Relaxed structures from a DFT study of interstitial H in amorphous In-Ga-Zn oxide (In:Ga:Zn = 1:3:2)

They can include metastable forms and reference structures, such as a clean host or a free molecule. Learned potentials proposed many of the starting structures, and made any amorphous part.

A periodic cell (Ga36HIn12O96Zn24, charge -1), relaxed in r2SCAN:
169
Lattice="12.777 0 0 0 12.777 0 0 0 12.777" pbc="T T T"
O 10.183 9.028 0.098
Ga 6.728 2.514 0.31
O 0.59 12.608 0.323
O 10.352 1.142 0.364
O 2.849 7.263 0.412
O 8.771 11.278 0.384
O 0.405 9.323 0.563
Ga 2.488 5.34 0.795
O 3.068 10.187 0.901
O 5.236 8.673 1.019
O 3.571 0.983 1.053
O 1.461 3.09 1.11
Zn 1.225 10.952 1.153
O 5.763 11.545 1.239
O 9.788 6.252 1.299
Ga 7.418 12.254 1.256
Zn 1.628 1.038 1.433
Zn 8.2 5.085 1.352
In 11.774 5.714 1.374
Ga 6.799 7.886 1.625
O 6.59 6.046 1.694
Ga 3.542 8.608 1.754
Zn 4.108 2.733 1.929
O 3.803 4.67 1.851
O 1.024 5.823 1.89
Zn 11.377 0.523 1.952
In 9.766 9.935 1.976
O 6.108 2.539 2.051
O 11.339 11.38 2.239
In 3.97 11.931 2.198
Ga 0.454 3.313 2.646
O 11.496 3.958 2.597
O 8.078 8.903 2.616
O 0.22 1.454 2.821
O 8.559 3.812 2.755
O 1.896 12.005 2.771
O 8.049 11.914 2.939
In 4.984 5.907 3.113
O 3.317 7.43 3.152
O 10.153 1.245 3.293
O 11.199 8.965 3.3
Ga 10.081 3.026 3.359
Ga 6.994 3.216 3.522
O 3.723 10.126 3.48
O 6.06 7.749 3.648
O 3.35 2.355 3.725
Ga 11.854 10.627 3.845
O 5.156 12.627 3.817
In 1.532 6.405 3.96
O 12.158 6.441 4.125
Ga 6.662 11.703 4.131
O 1.079 4.132 4.167
O 5.971 4.511 4.323
Zn 0.956 0.743 4.417
Zn 4.597 8.756 4.432
Ga 2.357 10.979 4.403
Zn 9.301 12.76 4.374
Ga 7.573 8.582 4.469
O 0.672 10.259 4.632
Ga 2.809 3.733 4.756
Ga 10.884 7.881 4.773
Zn 4.186 1.083 4.927
O 7.691 2.281 4.939
O 3.433 5.446 4.933
O 10.667 11.48 5.044
O 10.326 3.559 5.149
O 9.264 8.935 5.142
O 6.559 10.117 5.116
Ga 11.489 5.057 5.205
O 2.507 12.747 5.282
O 10.13 6.317 5.482
O 7.672 12.446 5.55
O 12.537 1.396 5.833
O 1.554 7.329 5.867
Zn 6.269 5.019 6.097
O 7.335 7.344 6.068
Ga 8.796 3.198 6.154
O 4.53 8.137 6.223
O 2.842 10.399 6.213
O 5.222 1.955 6.302
Zn 0.819 9.083 6.256
Ga 10.107 10.231 6.295
O 11.502 8.872 6.391
Ga 6.873 1.139 6.498
O 2.403 3.157 6.471
Ga 0.605 2.811 6.684
O 12.444 4.421 6.675
Ga 8.839 6.461 6.745
O 8.078 4.766 6.764
In 3.236 6.478 6.851
Ga 6.991 10.953 6.859
Ga 2.414 12.056 7.091
Ga 6.053 7.834 7.282
O 0.613 11.951 7.324
Ga 11.96 0.416 7.354
O 8.263 1.959 7.41
O 8.663 10.462 7.449
O 5.293 5.865 7.533
Ga 3.852 9.524 7.513
Zn 3.884 2.513 7.595
O 6.299 12.47 7.697
O 5.801 9.749 7.813
O 11.037 11.504 7.883
O 3.138 0.727 8.056
Zn 0.334 5.23 8.242
O 9.631 7.142 8.203
Zn 11.289 8.116 8.281
O 0.872 9.307 8.255
O 10.758 1.419 8.393
O 0.458 2.018 8.368
O 3.243 8.048 8.414
O 2.154 5.741 8.586
O 3.376 11.006 8.646
Ga 12.663 10.822 8.715
Zn 4.711 12.468 8.77
O 6.546 7.617 9.079
Ga 1.525 7.683 9.093
Zn 8.914 1.566 9.18
O 4.357 3.499 9.201
O 12.532 6.891 9.166
In 9.57 10.869 9.343
Zn 1.785 1.042 9.43
Ga 5.862 5.879 9.374
Ga 11.698 2.558 9.479
O 11.371 9.631 9.689
O 12.549 4.178 9.824
Zn 8.496 7.29 9.754
Zn 6.268 9.479 9.812
O 7.532 5.327 9.851
O 0.702 12.155 9.91
Zn 3.116 4.828 10.088
O 8.449 9.309 10.142
O 7.273 2.429 10.163
Ga 5.453 2.561 10.294
O 5.133 0.712 10.356
O 9.903 3.135 10.386
O 8.825 12.657 10.37
In 2.568 10.426 10.516
Ga 8.236 3.932 10.734
O 4.608 5.923 10.66
O 4.419 9.261 10.797
In 11.647 5.759 10.85
O 1.927 8.078 10.858
Zn 6.882 0.017 10.952
O 2.351 1.815 11.11
O 12.249 1.768 11.121
O 9.741 6.497 11.097
H 0.874 10.234 11.144
O 6.573 10.889 11.215
Zn 3.856 7.507 11.323
O 11.124 11.667 11.494
Ga 12.646 12.756 11.455
O 3.538 11.874 11.689
O 2.095 4.919 11.792
In 11.797 9.644 11.78
Ga 3.789 0.931 11.919
In 0.884 3.234 11.85
Zn 8.088 9.786 11.983
O 5.104 2.563 12.141
Ga 9.621 12.61 12.116
Zn 10.58 2.787 12.255
O 12.343 6.995 12.387
O 11.774 4.282 12.497
In 4.945 10.393 12.479
O 8.009 3.779 12.594
Ga 1.188 7.84 12.563
Ga 9.405 7.356 12.674
O 7.689 8.024 12.717
O 7.456 0.816 12.761

A periodic cell (Ga36HIn12O96Zn24, charge -1), relaxed in HSE06:
169
Lattice="12.777 0 0 0 12.777 0 0 0 12.777" pbc="T T T"
O 7.43 0.808 0.001
O 10.166 9.013 0.155
Ga 6.721 2.51 0.328
O 0.468 9.443 0.259
O 10.345 1.139 0.364
O 2.792 7.292 0.44
O 8.765 11.275 0.364
O 0.574 12.634 0.358
Ga 2.498 5.381 0.803
O 3.098 10.177 0.918
O 5.226 8.631 0.986
O 3.595 0.987 1.091
Zn 1.288 10.976 1.084
O 1.442 3.014 1.163
Ga 7.415 12.232 1.248
O 9.799 6.219 1.292
O 5.776 11.497 1.253
Zn 8.202 5.072 1.373
In 11.783 5.677 1.404
Zn 1.643 1.002 1.521
Ga 6.794 7.867 1.575
O 6.594 6.043 1.699
Ga 3.537 8.575 1.729
O 3.808 4.688 1.843
O 1.031 5.768 1.921
Zn 11.363 0.509 1.962
Zn 4.102 2.746 1.954
In 9.717 9.937 1.996
O 6.109 2.568 2.066
O 11.284 11.361 2.247
In 3.994 11.914 2.198
O 11.486 3.917 2.599
O 8.033 8.896 2.586
Ga 0.438 3.269 2.68
O 1.932 11.995 2.736
O 8.556 3.815 2.786
O 0.197 1.414 2.893
O 8.05 11.881 2.925
In 4.987 5.896 3.097
O 3.313 7.419 3.144
O 10.129 1.236 3.296
O 11.185 8.939 3.274
Ga 10.067 3.011 3.38
Ga 6.983 3.24 3.543
O 3.717 10.132 3.497
O 6.015 7.735 3.639
O 3.372 2.388 3.752
Ga 11.827 10.598 3.831
O 5.161 12.612 3.813
In 1.534 6.37 3.956
O 12.153 6.391 4.103
Ga 6.666 11.692 4.12
O 1.049 4.1 4.197
O 5.975 4.549 4.336
Ga 7.511 8.548 4.429
Zn 4.517 8.699 4.413
Ga 2.351 10.999 4.387
Zn 9.303 12.736 4.37
Zn 0.881 0.742 4.517
O 0.654 10.305 4.607
Ga 10.897 7.811 4.717
Ga 2.781 3.73 4.788
Zn 4.182 1.076 4.911
O 3.399 5.442 4.947
O 7.673 2.313 4.96
O 10.611 11.399 5.026
O 9.218 8.804 5.069
O 6.601 10.116 5.111
O 10.325 3.539 5.163
Ga 11.502 5.018 5.217
O 2.485 12.753 5.276
O 10.156 6.281 5.491
O 7.668 12.455 5.524
O 1.56 7.349 5.81
O 12.501 1.401 5.919
Zn 6.326 5.139 6.083
O 7.298 7.298 6.058
Ga 8.792 3.213 6.174
O 4.526 8.147 6.226
Zn 0.802 9.093 6.199
Ga 10.016 10.094 6.17
O 2.809 10.408 6.203
O 5.207 1.883 6.327
O 11.463 8.851 6.31
Ga 6.888 1.142 6.485
O 2.384 3.136 6.49
Ga 0.595 2.812 6.737
O 12.446 4.416 6.695
Ga 8.857 6.487 6.731
O 8.108 4.789 6.786
In 3.222 6.507 6.842
Ga 7.018 10.95 6.841
Ga 2.421 12.076 7.086
Ga 6.049 7.84 7.29
O 8.253 1.969 7.411
O 8.71 10.469 7.404
O 0.644 11.994 7.407
Ga 11.978 0.478 7.492
O 5.297 5.909 7.549
Ga 3.857 9.546 7.475
Zn 3.891 2.537 7.6
O 6.375 12.462 7.699
O 5.818 9.751 7.787
O 11.097 11.631 8.05
O 3.124 0.755 8.064
O 9.608 7.262 8.152
O 0.736 9.256 8.173
Zn 0.33 5.241 8.261
Zn 11.325 8.147 8.251
O 10.729 1.543 8.423
O 0.432 2.003 8.419
O 3.19 8.106 8.383
O 2.162 5.744 8.529
O 3.453 11.062 8.577
Zn 4.758 12.56 8.692
Ga 12.698 10.837 8.762
Ga 1.486 7.711 9.06
O 6.561 7.651 9.084
Zn 8.893 1.604 9.194
O 4.354 3.503 9.215
O 12.496 6.884 9.154
In 9.585 10.909 9.309
Ga 5.891 5.911 9.382
Zn 1.792 1.054 9.46
Ga 11.672 2.62 9.541
Zn 8.532 7.33 9.745
O 11.384 9.648 9.713
Zn 6.251 9.495 9.799
O 12.563 4.206 9.851
O 7.558 5.374 9.878
O 0.75 12.133 10.014
Zn 3.108 4.879 10.081
O 8.491 9.367 10.129
O 7.278 2.489 10.161
O 5.163 0.725 10.328
Ga 5.461 2.569 10.29
O 9.907 3.194 10.45
O 8.812 12.669 10.377
In 2.678 10.619 10.466
O 4.63 5.935 10.651
H 1.163 9.864 10.725
Ga 8.234 3.969 10.762
O 1.891 7.655 10.825
O 4.383 9.291 10.791
In 11.691 5.782 10.887
Zn 6.869 12.765 10.962
O 2.356 1.801 11.147
O 9.796 6.551 11.085
O 12.256 1.793 11.151
Zn 3.82 7.52 11.249
O 6.559 10.859 11.226
Ga 12.635 0.012 11.498
O 11.126 11.692 11.512
O 3.61 11.921 11.75
O 2.146 4.848 11.838
In 11.675 9.662 11.757
In 0.911 3.21 11.917
Ga 3.815 0.98 11.965
Zn 8.092 9.774 11.97
O 5.112 2.542 12.139
Ga 9.607 12.621 12.113
Zn 10.594 2.802 12.289
O 11.812 4.281 12.52
O 12.313 6.987 12.476
Ga 1.163 7.826 12.482
In 4.952 10.36 12.494
O 7.98 3.785 12.611
Ga 9.422 7.335 12.685
O 7.703 8 12.687

A periodic cell (Ga36HIn12O96Zn24, charge -1), relaxed in r2SCAN:
169
Lattice="12.777 0 0 0 12.777 0 0 0 12.777" pbc="T T T"
O 10.198 9.046 0.089
O 10.382 1.155 0.314
Ga 6.775 2.521 0.312
O 2.685 7.323 0.32
O 8.795 11.303 0.347
O 0.578 12.485 0.363
Ga 2.457 5.428 0.726
O 3.017 10.199 0.817
O 3.603 0.944 1.032
O 5.139 8.609 1.007
O 1.467 2.93 1.111
Ga 7.42 12.235 1.219
O 9.791 6.269 1.325
Zn 1.15 10.873 1.277
O 5.785 11.472 1.258
Zn 8.231 5.094 1.374
Zn 1.621 0.956 1.453
In 11.772 5.68 1.499
O 6.603 6.032 1.628
Ga 6.756 7.886 1.58
O 3.815 4.69 1.71
Ga 3.39 8.607 1.722
O 0.883 8.929 1.699
Zn 4.086 2.75 1.844
Zn 11.375 0.527 1.92
In 9.74 9.953 1.942
O 6.117 2.556 2.035
O 1.06 5.518 1.988
H 0.033 8.751 2.16
O 11.352 11.364 2.208
In 3.96 11.882 2.155
Ga 0.494 3.309 2.639
O 8.052 8.911 2.569
O 11.504 3.917 2.659
O 0.187 1.427 2.839
O 8.573 3.799 2.755
O 1.918 12.024 2.795
O 8.038 11.894 2.909
In 4.984 5.873 3.02
O 3.322 7.359 3.086
O 11.269 8.951 3.241
O 10.121 1.211 3.258
Ga 10.081 2.987 3.38
O 3.636 10.063 3.441
Ga 6.994 3.216 3.516
O 6.055 7.72 3.6
O 3.393 2.375 3.681
Ga 11.824 10.655 3.845
O 5.103 12.552 3.816
In 1.562 6.359 3.934
O 12.156 6.404 4.029
Ga 6.64 11.664 4.086
O 1.018 3.992 4.275
O 5.977 4.532 4.29
Zn 9.257 12.752 4.349
Zn 0.932 0.75 4.429
Ga 7.56 8.559 4.416
Zn 4.551 8.682 4.357
Ga 2.354 11.002 4.421
Ga 10.884 7.845 4.713
O 0.62 10.395 4.708
Ga 2.808 3.7 4.756
Zn 4.176 1.072 4.887
O 7.705 2.276 4.923
O 3.405 5.423 4.914
O 10.605 11.456 5.01
O 9.271 8.899 5.054
O 6.563 10.088 5.081
O 10.346 3.52 5.166
Ga 11.523 5.018 5.169
O 2.478 12.775 5.329
O 10.145 6.278 5.432
O 7.639 12.426 5.51
O 1.556 7.324 5.799
O 12.55 1.366 5.894
O 7.334 7.312 6.024
Ga 8.802 3.193 6.148
Zn 6.276 5.074 6.055
O 4.519 8.13 6.181
Zn 0.785 9.046 6.181
O 2.808 10.424 6.214
O 5.252 1.933 6.251
O 11.482 8.813 6.329
Ga 10.098 10.178 6.258
Ga 6.898 1.121 6.48
O 2.437 3.137 6.475
Ga 0.613 2.848 6.662
O 12.45 4.463 6.691
Ga 8.854 6.439 6.702
O 8.07 4.753 6.754
In 3.214 6.477 6.841
Ga 6.989 10.94 6.822
Ga 2.424 12.085 7.144
Ga 6.054 7.833 7.237
Ga 11.918 0.352 7.336
O 8.318 1.916 7.381
O 8.658 10.427 7.405
Zn 3.971 2.552 7.541
O 5.273 5.86 7.518
Ga 3.863 9.528 7.462
O 0.682 12.112 7.693
O 6.344 12.464 7.698
O 5.807 9.739 7.769
O 11.061 11.444 7.778
O 3.209 0.77 8.064
O 0.811 9.232 8.148
O 9.631 7.099 8.174
Zn 0.288 5.205 8.332
Zn 11.292 8.058 8.269
O 10.83 1.364 8.44
O 0.539 2.229 8.413
O 3.231 8.07 8.385
O 2.12 5.775 8.591
O 3.434 11.028 8.596
Ga 12.641 10.71 8.722
Zn 4.761 12.49 8.769
O 6.568 7.613 9.021
Ga 1.519 7.717 9.095
Zn 8.941 1.56 9.166
O 4.306 3.484 9.214
O 12.543 6.898 9.268
In 9.554 10.871 9.297
Zn 1.984 1.466 9.365
Ga 5.838 5.924 9.375
Ga 11.724 2.54 9.531
O 11.28 9.596 9.597
Zn 8.525 7.282 9.749
Zn 6.302 9.463 9.791
O 12.505 4.189 9.93
O 7.502 5.373 9.922
O 7.263 2.48 10.102
Zn 3.076 4.832 10.091
O 8.424 9.305 10.103
Ga 5.453 2.597 10.307
O 0.768 11.415 10.288
O 8.787 12.662 10.319
O 5.151 0.743 10.364
O 9.903 3.074 10.377
In 2.668 10.43 10.474
O 4.544 5.977 10.625
Ga 8.254 3.938 10.686
O 1.878 8.404 10.825
O 4.489 9.224 10.769
Zn 6.875 0 10.934
O 12.415 1.622 11.03
In 11.705 5.79 10.994
O 9.779 6.521 11.12
O 2.401 1.811 11.154
O 6.59 10.884 11.222
Zn 3.776 7.54 11.354
O 11.074 11.702 11.361
Ga 12.706 12.634 11.458
In 11.845 9.702 11.692
O 3.619 11.846 11.657
O 2.041 4.87 11.772
Ga 3.83 0.896 11.919
In 0.822 3.183 11.913
Zn 8.133 9.792 11.955
Ga 9.625 12.645 12.059
O 5.158 2.608 12.153
Zn 10.32 2.91 12.382
In 4.978 10.332 12.477
O 8.172 3.709 12.587
O 11.715 4.222 12.579
O 12.446 6.878 12.619
Ga 0.995 8.16 12.604
O 7.457 0.813 12.743
Ga 9.412 7.378 12.696
O 7.681 8.04 12.695

A periodic cell (Ga36HIn12O96Zn24, charge -1), relaxed in HSE06:
169
Lattice="12.777 0 0 0 12.777 0 0 0 12.777" pbc="T T T"
O 10.232 9.041 0.093
O 10.369 1.141 0.314
Ga 6.763 2.513 0.318
O 2.689 7.322 0.302
O 8.795 11.294 0.348
O 0.594 12.466 0.363
Ga 2.453 5.436 0.728
O 3.042 10.182 0.822
O 3.605 0.933 1.042
O 5.159 8.604 0.985
O 1.432 2.906 1.138
O 5.779 11.466 1.247
Ga 7.416 12.221 1.216
O 9.827 6.25 1.295
Zn 1.19 10.86 1.268
Zn 8.246 5.094 1.363
Zn 1.622 0.928 1.479
In 11.796 5.635 1.453
O 6.622 6.048 1.618
Ga 6.776 7.897 1.571
O 3.819 4.698 1.693
Ga 3.414 8.584 1.695
O 0.88 8.923 1.681
Zn 11.336 0.522 1.941
Zn 4.086 2.749 1.857
In 9.757 9.928 1.928
O 6.117 2.582 2.04
O 1.065 5.557 1.988
H 0.036 8.749 2.143
O 11.307 11.36 2.233
In 3.973 11.867 2.159
O 11.493 3.893 2.622
O 8.065 8.924 2.564
Ga 0.459 3.249 2.663
O 8.564 3.827 2.775
O 1.946 12.012 2.783
O 0.171 1.381 2.865
O 8.014 11.918 2.91
In 5.001 5.879 2.974
O 3.343 7.345 3.064
O 11.273 8.94 3.248
O 10.099 1.236 3.274
Ga 10.065 3.009 3.391
Ga 6.982 3.247 3.523
O 3.636 10.062 3.452
O 6.066 7.73 3.586
O 3.397 2.397 3.691
O 5.092 12.543 3.817
In 1.565 6.365 3.931
Ga 11.809 10.642 3.851
O 12.175 6.393 4.074
Ga 6.636 11.683 4.096
O 0.99 3.967 4.269
O 5.961 4.57 4.279
Zn 4.54 8.66 4.344
Zn 9.256 12.741 4.341
Ga 7.558 8.57 4.407
Ga 2.357 11.006 4.417
Zn 0.892 0.731 4.476
Ga 10.9 7.83 4.715
O 0.613 10.429 4.703
Ga 2.773 3.702 4.761
Zn 4.165 1.075 4.878
O 7.684 2.318 4.936
O 3.35 5.423 4.931
O 10.587 11.435 5.012
O 9.268 8.864 5.055
O 6.591 10.105 5.082
O 10.344 3.536 5.171
Ga 11.532 5.02 5.2
O 2.466 12.771 5.329
O 10.156 6.279 5.446
O 7.633 12.448 5.51
O 1.58 7.364 5.769
O 12.527 1.367 5.929
Zn 6.3 5.14 6.035
O 7.322 7.31 6.023
Ga 8.793 3.213 6.151
O 4.521 8.14 6.178
Zn 0.787 9.068 6.176
Ga 10.079 10.152 6.239
O 2.798 10.432 6.216
O 5.244 1.907 6.258
O 11.478 8.821 6.319
Ga 6.899 1.133 6.487
O 2.419 3.11 6.468
Ga 0.605 2.837 6.691
O 12.46 4.455 6.706
Ga 8.858 6.461 6.697
O 8.078 4.777 6.752
In 3.207 6.501 6.833
Ga 6.994 10.95 6.82
Ga 2.414 12.084 7.142
Ga 6.049 7.843 7.237
Ga 11.91 0.356 7.37
O 8.318 1.931 7.38
O 8.665 10.439 7.396
Zn 3.961 2.542 7.534
O 5.269 5.881 7.516
Ga 3.862 9.539 7.453
O 0.679 12.117 7.697
O 6.356 12.464 7.701
O 5.806 9.745 7.76
O 11.062 11.461 7.804
O 3.205 0.758 8.064
O 0.785 9.233 8.147
O 9.629 7.133 8.16
Zn 0.299 5.21 8.34
Zn 11.303 8.071 8.275
O 0.542 2.221 8.437
O 3.217 8.086 8.363
O 10.831 1.382 8.459
O 2.128 5.792 8.582
O 3.433 11.025 8.594
Ga 12.638 10.72 8.73
Zn 4.763 12.491 8.76
O 6.577 7.621 9.013
Ga 1.517 7.729 9.089
Zn 8.941 1.568 9.17
O 4.289 3.452 9.223
O 12.55 6.903 9.266
In 9.554 10.871 9.284
Zn 1.986 1.438 9.376
Ga 5.849 5.938 9.365
Ga 11.73 2.542 9.55
O 11.276 9.612 9.602
Zn 8.535 7.289 9.743
Zn 6.301 9.467 9.786
O 12.485 4.197 9.917
O 7.499 5.373 9.928
O 7.247 2.482 10.099
Zn 3.085 4.833 10.086
O 8.428 9.322 10.096
Ga 5.44 2.574 10.312
O 0.78 11.431 10.281
O 8.801 12.65 10.325
O 5.15 0.723 10.372
O 9.885 3.079 10.385
In 2.672 10.434 10.466
O 4.548 5.984 10.604
Ga 8.232 3.931 10.694
O 1.889 8.414 10.812
O 4.489 9.236 10.767
In 11.71 5.788 10.981
Zn 6.883 12.771 10.95
O 12.415 1.626 11.052
O 9.805 6.54 11.108
O 2.391 1.784 11.17
O 6.587 10.878 11.229
Zn 3.784 7.547 11.336
O 11.096 11.699 11.377
Ga 12.72 12.633 11.469
In 11.857 9.705 11.681
O 3.61 11.835 11.663
O 2.056 4.835 11.784
Ga 3.825 0.883 11.933
In 0.838 3.164 11.937
Zn 8.131 9.791 11.948
Ga 9.638 12.621 12.06
O 5.152 2.584 12.153
Zn 10.336 2.887 12.359
In 4.975 10.335 12.471
O 8.145 3.705 12.588
O 11.731 4.206 12.554
O 12.472 6.851 12.595
Ga 0.995 8.156 12.59
Ga 9.446 7.38 12.69
O 7.719 8.042 12.702
O 7.441 0.807 12.758
